Relaxed point defects in Zn2Sn2As3P (C2)

Each is one defect in a periodic cell, named by the atoms that it adds and removes. Nearby atoms may have rearranged, and its site needn't be the most stable one. Unless it was free, the lattice is the bulk crystal's, which may come from another functional.

One P vacancy (As18P5Sn12Zn12, charge -3), relaxed in r2SCAN+rVV10:
47
Lattice="6.4837 8.6879 -0.0038 6.4837 -8.6879 -0.0038 5.1349 0 -10.3454" pbc="T T T"
As 11.547 -1.62 -10.302
As 11.682 -7.252 -10.243
Zn 16.206 0.064 -9.666
Zn 9.726 2.869 -9.628
As 7.807 -1.447 -9.21
As 14.29 1.511 -9.159
As 7.812 4.308 -9.128
Zn 9.822 -2.952 -8.961
Sn 12.312 0.036 -8.403
Sn 12.233 5.853 -8.398
Sn 11.966 -5.422 -8.205
P 10.337 1.526 -7.762
P 10.341 7.419 -7.768
Sn 8.726 -5.435 -7.295
Sn 8.366 0.035 -7.12
Sn 8.449 5.858 -7.132
Zn 10.847 -2.985 -6.613
As 6.39 1.503 -6.356
As 12.871 4.305 -6.401
As 12.854 -1.466 -6.324
Zn 4.476 0.052 -5.865
Zn 10.951 2.877 -5.902
As 8.993 -7.278 -5.27
As 9.138 -1.638 -5.243
As 9.056 4.261 -5.106
Zn 7.139 -2.947 -4.528
Zn 13.639 -0.003 -4.477
Zn 7.068 2.902 -4.47
As 11.608 -4.263 -4.272
As 5.255 -1.42 -4.019
As 11.718 1.484 -4.003
Sn 9.689 -5.756 -3.286
Sn 9.665 0.034 -3.261
Sn 9.75 5.84 -3.089
P 7.773 -4.218 -2.59
P 7.782 1.627 -2.596
P 7.766 7.374 -2.59
Sn 5.793 5.832 -2.087
Sn 5.855 -5.75 -1.896
Sn 5.887 0.047 -1.933
As 10.294 -1.416 -1.162
As 3.825 1.482 -1.182
As 3.933 -4.259 -0.908
Zn 8.408 -2.941 -0.654
Zn 1.891 0.009 -0.706
Zn 8.482 2.898 -0.714
As 6.489 4.251 -0.077

One P vacancy (As18P5Sn12Zn12, charge +1), relaxed in r2SCAN+rVV10:
47
Lattice="6.4837 8.6879 -0.0038 6.4837 -8.6879 -0.0038 5.1349 0 -10.3454" pbc="T T T"
As 11.608 -7.309 -10.297
As 11.714 -1.509 -10.348
As 11.576 4.225 -10.341
Zn 9.627 -2.606 -9.973
Zn 16.216 -0.054 -9.661
Zn 9.635 2.861 -9.639
As 7.75 -1.385 -9.161
As 14.363 1.481 -9.209
As 14.128 -4.396 -9.132
Sn 12.294 0.135 -8.381
Sn 12.253 5.804 -8.371
Sn 11.922 -5.646 -8.261
P 10.339 1.612 -7.76
P 10.34 7.347 -7.766
Sn 8.761 -5.65 -7.262
Sn 8.427 5.806 -7.164
Sn 8.386 0.131 -7.144
As 6.556 -4.39 -6.398
As 12.924 -1.39 -6.371
As 6.319 1.478 -6.315
Zn 4.462 -0.053 -5.871
Zn 11.047 2.869 -5.888
Zn 11.051 -2.617 -5.561
As 9.062 -7.316 -5.233
As 8.972 -1.513 -5.178
As 9.107 4.235 -5.189
Zn 7.097 -2.98 -4.48
Zn 13.633 0.014 -4.477
Zn 7.175 2.858 -4.495
As 5.247 -1.446 -4.023
As 11.725 1.469 -4.003
As 5.253 4.35 -4.037
Sn 9.685 -5.757 -3.244
Sn 9.69 0.059 -3.194
Sn 9.682 5.863 -3.216
P 7.773 -4.223 -2.594
P 7.773 1.593 -2.593
P 7.767 7.402 -2.589
Sn 5.857 0.06 -1.988
Sn 5.859 5.854 -1.966
Sn 5.86 -5.749 -1.939
As 10.296 -1.451 -1.16
As 3.817 1.465 -1.179
As 3.807 -4.33 -1.146
Zn 8.446 -2.985 -0.705
Zn 1.9 0.023 -0.706
Zn 8.378 2.856 -0.693

One P vacancy (As18P5Sn12Zn12, charge -1), loosely relaxed in r2SCAN+rVV10:
47
Lattice="6.4837 8.6879 -0.0038 6.4837 -8.6879 -0.0038 5.1349 0 -10.3454" pbc="T T T"
As 11.7 -1.575 -10.31
As 11.672 -7.248 -10.219
Zn 9.652 -2.774 -9.827
Zn 9.769 2.865 -9.652
Zn 16.209 0.065 -9.638
As 7.76 -1.446 -9.161
As 7.873 4.299 -9.193
As 14.342 1.556 -9.109
Sn 12.318 0.106 -8.372
Sn 12.034 -5.339 -8.282
Sn 12.212 5.809 -8.344
P 10.338 1.557 -7.763
P 10.34 7.406 -7.763
Sn 8.658 -5.324 -7.232
Sn 8.369 0.094 -7.151
Sn 8.467 5.812 -7.186
As 12.902 -1.459 -6.374
As 6.348 1.541 -6.411
As 12.805 4.298 -6.337
Zn 4.471 0.065 -5.89
Zn 10.907 2.869 -5.877
Zn 11.016 -2.813 -5.717
As 9.001 -7.249 -5.317
As 8.989 -1.584 -5.213
As 9.005 4.24 -5.147
Zn 7.058 -2.98 -4.486
Zn 13.648 0.004 -4.512
Zn 7.115 2.797 -4.48
As 5.225 -1.408 -4.034
As 11.719 1.455 -4.028
As 5.219 4.302 -4.012
Sn 9.649 -5.814 -3.256
Sn 9.708 0.007 -3.231
Sn 9.691 5.858 -3.211
P 7.773 -4.236 -2.593
P 7.777 1.523 -2.59
P 7.767 7.403 -2.596
Sn 5.845 0.01 -1.951
Sn 5.854 5.853 -1.973
Sn 5.893 -5.804 -1.927
As 3.84 -4.374 -1.162
As 3.826 1.45 -1.155
As 10.322 -1.411 -1.148
Zn 8.488 -2.982 -0.702
Zn 1.885 0.012 -0.686
Zn 8.432 2.801 -0.698
As 6.536 4.236 -0.036

One P vacancy (As18P5Sn12Zn12, charge -2, atomic moments summing to 0.6 μB), relaxed in r2SCAN+rVV10:
47
Lattice="6.4837 8.6879 -0.0038 6.4837 -8.6879 -0.0038 5.1349 0 -10.3454" pbc="T T T"
As 11.587 -1.619 -10.263
As 11.679 -7.249 -10.224
Zn 16.197 0.075 -9.644
Zn 9.754 2.874 -9.638
As 7.84 -1.481 -9.193
As 7.865 4.332 -9.152
Zn 9.822 -3.048 -9.083
As 14.31 1.551 -9.141
Sn 12.318 0.068 -8.378
Sn 12.226 5.855 -8.401
Sn 12.052 -5.375 -8.249
P 10.336 1.547 -7.761
P 10.339 7.427 -7.763
Sn 8.642 -5.369 -7.247
Sn 8.367 0.053 -7.138
Sn 8.452 5.857 -7.128
Zn 10.84 -3.103 -6.51
As 6.382 1.533 -6.373
As 12.813 4.334 -6.374
As 12.814 -1.503 -6.345
Zn 4.483 0.071 -5.881
Zn 10.922 2.877 -5.889
As 8.99 -7.265 -5.295
As 9.115 -1.643 -5.272
As 9.038 4.262 -5.095
Zn 7.122 -2.931 -4.516
Zn 13.619 -0.01 -4.503
Zn 7.072 2.881 -4.456
As 11.618 -4.289 -4.234
As 5.251 -1.396 -4.013
As 11.72 1.482 -4.01
Sn 9.675 -5.767 -3.281
Sn 9.686 0.016 -3.275
Sn 9.743 5.857 -3.106
P 7.774 -4.215 -2.594
P 7.782 1.577 -2.592
P 7.766 7.393 -2.592
Sn 5.8 5.848 -2.077
Sn 5.872 -5.759 -1.901
Sn 5.868 0.028 -1.911
As 10.297 -1.399 -1.165
As 3.824 1.482 -1.172
As 3.926 -4.283 -0.955
Zn 8.428 -2.938 -0.669
Zn 1.907 0.007 -0.687
Zn 8.476 2.884 -0.722
As 6.504 4.256 -0.088

One As vacancy (As17P6Sn12Zn12, charge -3), loosely relaxed in r2SCAN+rVV10:
47
Lattice="6.4837 8.6879 -0.0038 6.4837 -8.6879 -0.0038 5.1349 0 -10.3454" pbc="T T T"
As 11.667 -7.279 -10.263
As 11.59 4.189 -10.345
Zn 16.253 -0.014 -9.662
Zn 9.604 -2.769 -9.585
Zn 9.622 2.869 -9.528
As 14.109 -4.418 -9.19
As 14.323 1.471 -9.219
As 7.783 -1.187 -8.969
Sn 12.301 5.889 -8.454
Sn 12.197 0.129 -8.396
Sn 12.204 -5.965 -7.911
P 10.299 -4.173 -7.819
P 10.35 7.353 -7.78
P 10.154 1.449 -7.715
Sn 8.41 5.822 -7.251
Sn 8.406 -5.684 -7.158
Sn 7.77 0.431 -6.64
As 12.898 -1.412 -6.376
As 12.835 4.393 -6.353
Zn 4.881 0.238 -6.194
Zn 10.974 -2.896 -5.955
Zn 10.964 2.83 -6.003
As 9.18 -7.375 -5.285
As 9.076 -1.521 -5.231
As 9.097 4.268 -5.235
Zn 7.174 -2.852 -4.476
Zn 13.674 -0.003 -4.487
Zn 7.269 2.846 -4.532
As 5.285 -1.267 -4.187
As 5.294 4.28 -4.129
As 11.746 1.502 -4.019
Sn 9.689 -5.765 -3.277
Sn 9.78 5.905 -3.266
Sn 9.751 -0.017 -3.243
P 7.754 -4.221 -2.628
P 7.813 1.546 -2.645
P 7.796 7.358 -2.589
Sn 5.852 0.054 -2.009
Sn 5.889 5.777 -2.013
Sn 5.841 -5.729 -1.889
As 10.342 -1.484 -1.163
As 3.816 1.485 -1.172
As 3.789 -4.255 -1.14
Zn 8.398 -2.957 -0.722
Zn 1.893 -0.02 -0.663
Zn 8.408 2.88 -0.739
As 6.484 -1.537 -0.027

One As vacancy (As17P6Sn12Zn12, charge -1), loosely relaxed in r2SCAN+rVV10:
47
Lattice="6.4837 8.6879 -0.0038 6.4837 -8.6879 -0.0038 5.1349 0 -10.3454" pbc="T T T"
As 11.661 -7.287 -10.283
Zn 16.236 0.014 -9.711
Zn 9.627 -2.772 -9.626
Zn 9.665 2.925 -9.582
As 14.298 1.474 -9.235
As 14.128 -4.442 -9.131
As 7.81 -1.233 -9.059
Sn 12.234 0.09 -8.414
Sn 12.328 5.89 -8.449
Sn 12.197 -5.993 -7.946
P 10.324 -4.18 -7.881
P 10.293 1.544 -7.772
P 10.345 7.363 -7.835
Sn 8.415 -5.654 -7.217
Sn 8.381 5.841 -7.224
Sn 8.132 0.379 -6.859
As 6.383 -4.28 -6.354
As 12.876 -1.394 -6.358
Zn 10.962 -2.918 -6.008
Zn 11.02 2.851 -5.981
Zn 4.27 -0.113 -5.878
As 9.099 4.247 -5.263
As 9.017 -7.27 -5.228
As 9.107 -1.544 -5.244
Zn 7.231 -2.903 -4.484
Zn 13.591 0.012 -4.471
Zn 7.253 2.976 -4.334
As 11.75 -4.35 -4.122
As 5.314 -1.374 -4.075
As 11.716 1.528 -3.999
Sn 9.753 -0.03 -3.253
Sn 9.718 5.879 -3.29
Sn 9.711 -5.735 -3.228
P 7.78 -4.21 -2.596
P 7.827 1.523 -2.626
P 7.79 7.386 -2.611
Sn 5.849 0.08 -1.963
Sn 5.892 5.813 -2.01
Sn 5.859 -5.72 -1.892
As 3.817 -4.227 -1.182
As 10.336 -1.485 -1.165
As 3.813 1.492 -1.154
Zn 8.442 2.907 -0.768
Zn 8.417 -2.974 -0.686
Zn 1.888 -0.019 -0.687
As 6.505 -1.545 -0.031
As 6.491 4.225 -0.021

One Zn vacancy (As18P6Sn12Zn11, charge -2), loosely relaxed in r2SCAN+rVV10:
47
Lattice="6.4837 8.6879 -0.0038 6.4837 -8.6879 -0.0038 5.1349 0 -10.3454" pbc="T T T"
As 11.616 -7.34 -10.33
As 11.629 4.262 -10.347
Zn 9.687 -2.907 -9.626
Zn 9.695 2.897 -9.639
Zn 16.202 -0.058 -9.539
As 14.255 -4.33 -9.187
As 7.804 -1.399 -9.163
As 14.3 1.501 -9.186
Sn 12.264 0.069 -8.394
Sn 12.204 5.911 -8.377
Sn 12.262 -5.784 -8.303
P 10.325 -4.217 -7.764
P 10.335 1.594 -7.761
P 10.373 7.455 -7.592
Sn 8.464 5.877 -7.174
Sn 8.407 -5.748 -7.059
Sn 8.356 0.128 -7.095
As 6.38 -4.268 -6.323
As 12.895 -1.404 -6.332
As 6.16 1.286 -6.28
Zn 10.985 -2.904 -5.905
Zn 10.969 2.915 -5.892
As 9.291 -7.421 -5.255
As 9.05 -1.54 -5.182
As 9.012 4.239 -5.19
Zn 7.08 2.803 -4.557
Zn 13.742 0.063 -4.503
Zn 7.035 -2.804 -4.424
As 5.146 -1.22 -4.215
As 11.713 -4.319 -4.02
As 11.759 1.489 -4.028
Sn 9.647 -5.756 -3.275
Sn 9.755 5.895 -3.279
Sn 9.713 0.061 -3.222
P 7.749 -4.184 -2.607
P 7.767 1.576 -2.614
P 7.79 7.383 -2.611
Sn 5.83 0.019 -2.026
Sn 5.863 5.858 -1.977
Sn 5.847 -5.724 -1.943
As 3.803 -4.289 -1.186
As 3.826 1.494 -1.173
As 10.316 -1.409 -1.138
Zn 8.406 -2.914 -0.724
Zn 1.932 -0.011 -0.718
Zn 8.401 2.88 -0.739
As 6.477 -1.538 -0.013

One Sn vacancy (As18P6Sn11Zn12, charge -4), loosely relaxed in r2SCAN+rVV10:
47
Lattice="6.4837 8.6879 -0.0038 6.4837 -8.6879 -0.0038 5.1349 0 -10.3454" pbc="T T T"
As 11.635 -1.549 -10.338
As 11.589 4.237 -10.328
As 11.755 -7.076 -10.084
Zn 16.363 0.089 -9.687
Zn 9.527 3.013 -9.588
Zn 9.733 -2.958 -9.474
As 7.828 -1.394 -9.184
As 14.32 1.494 -9.175
As 13.938 -4.515 -9.033
Sn 12.257 0.089 -8.381
Sn 12.265 5.89 -8.391
P 10.562 -4.394 -7.819
P 10.285 1.576 -7.789
P 10.359 7.424 -7.748
Sn 8.416 5.813 -7.301
Sn 8.512 -5.612 -7.166
Sn 8.279 0.132 -7.068
As 6.317 1.736 -6.676
As 12.897 -1.429 -6.351
As 6.365 -4.315 -6.339
Zn 10.965 -2.97 -6.018
Zn 4.641 0.139 -5.93
Zn 10.911 2.898 -5.926
As 9.053 -7.317 -5.21
As 9.086 -1.56 -5.198
As 8.995 4.274 -5.207
Zn 7.074 2.748 -4.589
Zn 7.134 -2.893 -4.461
Zn 13.61 0 -4.479
As 11.729 -4.319 -4.032
As 5.236 -1.366 -4.033
As 11.704 1.508 -4.035
Sn 9.673 -5.725 -3.226
Sn 9.695 0.038 -3.214
Sn 9.701 5.842 -3.237
P 7.744 -4.206 -2.579
P 7.767 1.597 -2.602
P 7.771 7.381 -2.585
Sn 5.839 5.848 -1.961
Sn 5.883 -5.832 -1.859
Sn 5.831 0.08 -1.931
As 3.852 -4.287 -1.147
As 10.292 -1.418 -1.116
As 3.774 1.493 -1.137
Zn 1.754 0.049 -0.672
Zn 8.424 2.904 -0.713
Zn 8.467 -3.039 -0.596

One Sn vacancy (As18P6Sn11Zn12, charge -3, atomic moments summing to 0.6 μB), loosely relaxed in r2SCAN+rVV10:
47
Lattice="6.4837 8.6879 -0.0038 6.4837 -8.6879 -0.0038 5.1349 0 -10.3454" pbc="T T T"
As 11.634 -1.555 -10.335
As 11.583 4.237 -10.331
As 11.758 -7.126 -10.071
Zn 16.334 0.081 -9.703
Zn 9.536 3.006 -9.581
Zn 9.738 -2.961 -9.471
As 7.832 -1.406 -9.188
As 14.315 1.501 -9.195
As 13.925 -4.574 -8.992
Sn 12.266 0.092 -8.388
Sn 12.265 5.883 -8.387
P 10.578 -4.417 -7.834
P 10.31 1.588 -7.775
P 10.339 7.408 -7.773
Sn 8.4 5.81 -7.288
Sn 8.512 -5.612 -7.182
Sn 8.311 0.136 -7.099
As 6.328 1.735 -6.643
As 12.888 -1.421 -6.352
As 6.378 -4.317 -6.33
Zn 10.947 -2.949 -6.051
Zn 4.592 0.131 -5.97
Zn 10.939 2.892 -5.895
As 9.045 -7.312 -5.219
As 9.069 -1.551 -5.199
As 9.03 4.288 -5.204
Zn 7.096 2.846 -4.581
Zn 7.135 -2.894 -4.45
Zn 13.61 0.003 -4.476
As 11.705 -4.292 -4.052
As 5.258 -1.342 -4.049
As 11.71 1.499 -3.993
Sn 9.68 -5.733 -3.227
Sn 9.691 0.031 -3.207
Sn 9.713 5.873 -3.243
P 7.746 -4.22 -2.56
P 7.762 1.599 -2.635
P 7.766 7.383 -2.588
Sn 5.836 5.85 -1.962
Sn 5.838 0.086 -1.933
Sn 5.879 -5.819 -1.823
As 3.845 -4.275 -1.149
As 10.273 -1.448 -1.109
As 3.778 1.488 -1.133
Zn 1.778 0.033 -0.673
Zn 8.415 2.913 -0.735
Zn 8.439 -3.053 -0.577

One interstitial P atom (As18P7Sn12Zn12, charge +1), relaxed in r2SCAN+rVV10:
49
Lattice="6.4837 8.6879 -0.0038 6.4837 -8.6879 -0.0038 5.1349 0 -10.3454" pbc="T T T"
As 11.572 -7.329 -10.325
As 11.543 4.215 -10.305
P 8.28 -3.502 -9.655
Zn 16.146 -0.024 -9.634
Zn 9.656 2.854 -9.592
As 7.506 -1.354 -9.327
As 14.286 -4.313 -9.202
Zn 10.419 -2.957 -9.199
As 14.322 1.529 -9.215
Sn 12.32 0.13 -8.36
Sn 12.43 -5.884 -8.33
Sn 12.052 5.852 -8.333
P 10.329 1.547 -7.752
P 10.187 7.412 -7.718
P 10.662 -4.378 -7.434
Sn 8.455 -5.624 -7.195
Sn 8.51 -0.105 -7.15
Sn 8.303 5.862 -7.129
As 6.375 -4.294 -6.329
As 12.834 -1.34 -6.294
As 6.478 1.292 -6.314
Zn 4.421 0.022 -5.888
Zn 10.951 2.898 -5.912
Zn 11.094 -2.906 -5.684
As 9.015 -7.278 -5.207
As 8.991 4.219 -5.236
As 9.087 -1.657 -5.139
Zn 13.565 0.116 -4.473
Zn 7.145 2.785 -4.471
Zn 7.099 -2.923 -4.442
As 5.201 -1.421 -4.06
As 11.658 1.575 -3.974
As 5.306 4.304 -3.923
Sn 9.573 5.952 -3.39
Sn 9.679 -5.728 -3.231
Sn 9.688 0.033 -3.227
P 7.66 7.402 -2.672
P 7.752 -4.202 -2.585
P 7.696 1.461 -2.612
Sn 5.741 0.009 -1.975
Sn 5.812 -5.659 -1.884
Sn 5.842 5.813 -1.908
As 9.99 4.322 -1.406
As 10.319 -1.419 -1.167
As 3.776 1.495 -1.15
Zn 1.828 0.095 -0.921
Zn 8.471 -2.936 -0.761
Zn 8.2 2.737 -0.738
As 6.653 -1.459 -0.012

One interstitial P atom (As18P7Sn12Zn12, charge +3), loosely relaxed in r2SCAN+rVV10:
49
Lattice="6.4837 8.6879 -0.0038 6.4837 -8.6879 -0.0038 5.1349 0 -10.3454" pbc="T T T"
As 11.685 -7.359 -10.322
As 11.672 -1.52 -10.341
As 11.632 4.331 -10.23
Zn 16.24 0.02 -9.71
P 13.975 3.976 -9.731
Zn 9.759 -2.77 -9.461
Zn 9.678 2.799 -9.535
As 7.807 -1.338 -9.166
As 7.855 4.397 -9.198
As 14.317 1.582 -9.101
Sn 12.311 -5.73 -8.396
Sn 12.193 0.102 -8.384
Sn 12.21 6.068 -8.246
P 10.406 -4.21 -7.729
P 10.313 1.59 -7.67
P 10.213 7.512 -7.723
Sn 8.393 0.074 -7.061
Sn 8.377 5.885 -7.136
Sn 8.493 -5.649 -6.918
As 6.361 -4.264 -6.301
As 12.884 -1.333 -6.332
As 6.34 1.484 -6.33
Zn 11.028 -2.867 -5.907
Zn 10.969 2.938 -5.874
Zn 4.463 0.02 -5.837
As 9.045 -1.636 -5.211
As 9.02 4.252 -5.207
As 9.065 -7.33 -5.047
Zn 7.091 2.929 -4.54
Zn 7.119 -2.917 -4.409
Zn 13.593 0.031 -4.434
As 11.742 -4.263 -4.008
As 5.214 -1.449 -4.018
As 11.696 1.503 -4.037
Sn 9.771 -0.074 -3.294
Sn 9.592 5.905 -3.308
Sn 9.713 -5.668 -3.157
P 7.729 1.371 -2.868
P 7.728 -4.2 -2.552
P 7.765 7.445 -2.567
Sn 5.787 0.006 -1.962
Sn 5.889 5.897 -1.971
Sn 5.898 -5.838 -1.942
As 3.917 -4.173 -1.165
As 10.298 -1.437 -1.131
As 3.87 1.526 -1.13
Zn 8.49 2.517 -1.148
Zn 8.41 -2.928 -0.712
Zn 1.996 0.034 -0.728

One interstitial P atom (As18P7Sn12Zn12, charge -1), loosely relaxed in r2SCAN+rVV10:
49
Lattice="6.4837 8.6879 -0.0038 6.4837 -8.6879 -0.0038 5.1349 0 -10.3454" pbc="T T T"
As 13.551 0.979 -10.057
Zn 9.554 -3.032 -9.551
Zn 9.729 2.905 -9.584
Zn 16.59 0.179 -9.422
As 14.351 -4.214 -9.224
P 15.312 2.108 -9.208
As 7.807 -1.395 -9.149
Sn 12.309 -5.637 -8.476
Sn 12.012 -0.127 -8.38
Sn 12.315 5.81 -8.373
P 10.459 -4.09 -7.66
P 10.28 1.582 -7.711
P 10.436 7.364 -7.71
Sn 8.347 0.105 -7.07
Sn 8.444 5.921 -7.142
Sn 8.565 -5.652 -6.978
As 6.302 1.575 -6.416
As 6.435 -4.318 -6.288
As 12.95 -1.312 -6.277
Zn 4.505 0.023 -5.865
Zn 10.991 2.9 -5.889
Zn 11.082 -2.81 -5.812
As 9.083 4.291 -5.221
As 9.106 -7.312 -5.061
As 9.097 -1.498 -5.136
Zn 7.051 3.059 -4.669
Zn 7.181 -2.882 -4.431
Zn 13.66 0.057 -4.351
As 5.261 -1.42 -4.053
As 11.742 1.531 -4
As 11.741 -4.162 -3.913
Sn 9.765 -5.661 -3.161
Sn 9.662 0.179 -3.198
Sn 9.733 5.831 -3.19
P 7.643 1.644 -2.928
P 7.789 7.331 -2.585
P 7.811 -4.149 -2.55
Sn 5.874 0.065 -2.022
Sn 5.873 -5.693 -1.929
Sn 5.636 6.129 -1.829
As 3.919 1.509 -1.14
Zn 8.089 3.001 -1.103
As 10.198 4.256 -1.104
As 10.001 -0.927 -0.848
Zn 2.128 -0.075 -0.818
Zn 8.364 -2.776 -0.694
As 6.803 -7.297 -0.108
As 6.259 -1.678 -0.065
As 6.417 4.338 -0.032

One interstitial P atom (As18P7Sn12Zn12, charge -3), loosely relaxed in r2SCAN+rVV10:
49
Lattice="6.4837 8.6879 -0.0038 6.4837 -8.6879 -0.0038 5.1349 0 -10.3454" pbc="T T T"
As 11.615 -7.393 -10.289
Zn 9.555 -2.945 -9.571
Zn 16.008 -0.139 -9.482
Zn 9.628 2.916 -9.413
As 15.092 2.114 -9.28
As 14.252 -4.215 -9.15
As 7.75 -1.348 -9.144
P 12.707 1.834 -8.965
Sn 13.245 -0.555 -8.912
Sn 12.23 -5.66 -8.396
Sn 12.257 5.848 -8.379
P 10.526 1.478 -7.812
P 10.468 -3.978 -7.652
P 10.316 7.295 -7.684
Sn 8.438 0.239 -7.144
Sn 8.619 -5.543 -6.967
Sn 8.342 5.849 -6.952
As 6.398 -4.304 -6.302
As 12.876 -1.224 -6.336
As 6.289 1.549 -6.343
Zn 10.936 2.856 -5.993
Zn 4.453 0.021 -5.926
Zn 11.029 -2.676 -5.805
As 8.972 -1.472 -5.193
As 9.074 -7.295 -5.097
As 9.064 4.188 -5.101
Zn 7.039 2.954 -4.496
Zn 7.079 -2.862 -4.443
Zn 13.583 0.091 -4.426
As 5.166 -1.389 -4.064
As 11.674 -4.208 -3.991
As 11.677 1.576 -3.99
Sn 9.628 0.136 -3.259
Sn 9.713 -5.72 -3.139
Sn 9.703 5.821 -3.124
P 7.622 1.566 -2.686
P 7.714 -4.263 -2.626
P 7.784 7.442 -2.619
Sn 5.768 0.004 -1.95
Sn 5.784 6.039 -1.985
Sn 5.768 -5.739 -1.843
As 10.187 -1.324 -1.189
As 3.835 1.534 -1.058
As 10.085 4.226 -1.008
Zn 8.33 -2.942 -0.814
Zn 1.942 0.023 -0.733
Zn 7.96 2.77 -0.749
As 6.315 -1.727 -0.137
As 6.286 4.403 -0.049

One interstitial P atom (As18P7Sn12Zn12, charge +2, atomic moments summing to 0.6 μB), loosely relaxed in r2SCAN+rVV10:
49
Lattice="6.4837 8.6879 -0.0038 6.4837 -8.6879 -0.0038 5.1349 0 -10.3454" pbc="T T T"
As 11.584 -1.584 -10.324
As 11.406 4.328 -10.093
Zn 16.201 0.085 -9.735
P 13.585 3.752 -9.603
Zn 9.625 -2.947 -9.529
Zn 9.549 2.774 -9.514
As 14.275 -4.267 -9.199
As 7.778 -1.39 -9.174
As 14.185 1.543 -9.032
Sn 12.261 -5.71 -8.41
Sn 12.135 0.017 -8.355
Sn 12.161 6.083 -8.217
P 10.342 -4.234 -7.703
P 10.284 1.565 -7.681
P 10.187 7.581 -7.732
Sn 8.375 0.043 -7.087
Sn 8.387 5.897 -7.142
Sn 8.433 -5.683 -6.9
As 6.371 1.521 -6.353
As 6.334 -4.244 -6.258
As 12.869 -1.389 -6.301
Zn 11.014 -2.916 -5.883
Zn 4.478 0.09 -5.863
Zn 10.976 2.904 -5.885
As 9.067 -1.616 -5.208
As 9.077 4.285 -5.215
As 9.072 -7.332 -5.016
Zn 7.174 2.912 -4.532
Zn 7.14 -2.889 -4.403
Zn 13.632 -0.035 -4.415
As 11.766 1.479 -4.066
As 5.3 -1.33 -4.046
As 5.319 4.394 -3.993
Sn 9.795 -0.034 -3.301
Sn 9.747 5.933 -3.329
Sn 9.78 -5.679 -3.15
P 7.803 1.44 -2.788
P 7.86 -4.158 -2.577
P 7.824 7.378 -2.554
Sn 6.008 -5.761 -2.045
Sn 5.849 0.052 -1.916
Sn 5.918 5.858 -1.94
As 4.067 -4.193 -1.305
Zn 8.825 2.803 -1.35
As 10.332 -1.414 -1.152
As 3.844 1.489 -1.123
Zn 8.412 -2.863 -0.706
Zn 1.953 0.008 -0.708
As 6.522 -7.306 -0.028

One interstitial P atom (As18P7Sn12Zn12, charge -2, atomic moments summing to 0.5 μB), loosely relaxed in r2SCAN+rVV10:
49
Lattice="6.4837 8.6879 -0.0038 6.4837 -8.6879 -0.0038 5.1349 0 -10.3454" pbc="T T T"
As 11.704 -7.389 -10.329
Zn 9.552 -2.98 -9.551
Zn 16.199 -0.047 -9.563
Zn 9.737 2.848 -9.479
As 14.335 -4.265 -9.18
As 15.159 2.092 -9.247
As 7.735 -1.414 -9.128
P 12.89 2.196 -9.131
Sn 12.379 -0.15 -8.593
Sn 12.267 -5.657 -8.432
Sn 12.235 5.786 -8.369
P 10.36 1.373 -7.74
P 10.311 7.326 -7.741
P 10.521 -3.977 -7.646
Sn 8.323 0.096 -7.079
Sn 8.361 5.87 -7.047
Sn 8.717 -5.581 -6.913
As 6.265 1.549 -6.368
As 6.441 -4.381 -6.314
As 12.927 -1.278 -6.23
Zn 10.991 2.795 -5.975
Zn 4.449 -0.012 -5.925
Zn 11.048 -2.705 -5.772
As 9.076 4.197 -5.192
As 8.977 -1.543 -5.147
As 9.128 -7.301 -5.017
Zn 7.019 3.024 -4.581
Zn 7.076 -2.954 -4.425
Zn 13.644 0.096 -4.365
As 5.17 -1.461 -4.096
As 11.687 1.52 -3.986
As 11.669 -4.173 -3.936
Sn 9.599 0.137 -3.259
Sn 9.683 5.774 -3.154
Sn 9.731 -5.698 -3.077
P 7.578 1.566 -2.825
P 7.793 7.417 -2.582
P 7.719 -4.244 -2.547
Sn 5.759 -0.007 -2.03
Sn 5.786 -5.762 -1.868
Sn 5.715 6.113 -1.928
As 10.105 -1.236 -1.127
As 3.869 1.487 -1.052
Zn 8.014 2.852 -1.001
As 10.127 4.201 -1.023
Zn 8.348 -2.908 -0.722
Zn 2.001 -0.03 -0.719
As 6.289 -1.712 -0.156
As 6.317 4.398 -0.096

One interstitial As atom (As19P6Sn12Zn12, charge +1), relaxed in r2SCAN+rVV10:
49
Lattice="6.4837 8.6879 -0.0038 6.4837 -8.6879 -0.0038 5.1349 0 -10.3454" pbc="T T T"
As 11.549 -7.316 -10.333
As 11.541 4.216 -10.296
As 8.326 -3.544 -9.647
Zn 16.135 -0.026 -9.632
Zn 9.653 2.854 -9.598
As 7.476 -1.306 -9.297
As 14.277 -4.321 -9.218
As 14.327 1.541 -9.206
Zn 10.515 -2.933 -9.148
Sn 12.323 0.15 -8.353
Sn 12.42 -5.882 -8.333
Sn 12.043 5.865 -8.328
P 10.322 1.554 -7.756
P 10.174 7.415 -7.715
P 10.679 -4.375 -7.384
Sn 8.467 -5.63 -7.17
Sn 8.292 5.856 -7.151
Sn 8.506 -0.095 -7.139
As 6.372 -4.297 -6.334
As 12.839 -1.339 -6.3
As 6.473 1.298 -6.315
Zn 4.422 0.022 -5.887
Zn 10.946 2.901 -5.918
Zn 11.097 -2.884 -5.648
As 8.975 4.217 -5.26
As 9.017 -7.287 -5.189
As 9.077 -1.652 -5.135
Zn 7.095 -2.93 -4.452
Zn 13.569 0.095 -4.468
Zn 7.139 2.786 -4.473
As 5.199 -1.428 -4.066
As 11.66 1.55 -4
As 5.314 4.313 -3.906
Sn 9.565 5.95 -3.418
Sn 9.682 -5.72 -3.227
Sn 9.679 0.034 -3.225
P 7.67 7.401 -2.655
P 7.749 -4.2 -2.592
P 7.678 1.452 -2.616
Sn 5.728 -0.005 -1.976
Sn 5.815 -5.678 -1.923
Sn 5.85 5.817 -1.894
As 9.99 4.257 -1.509
As 10.32 -1.419 -1.169
As 3.774 1.496 -1.151
Zn 1.815 0.115 -0.909
Zn 8.474 -2.938 -0.771
Zn 8.185 2.726 -0.742
As 6.688 -1.434 -0.01
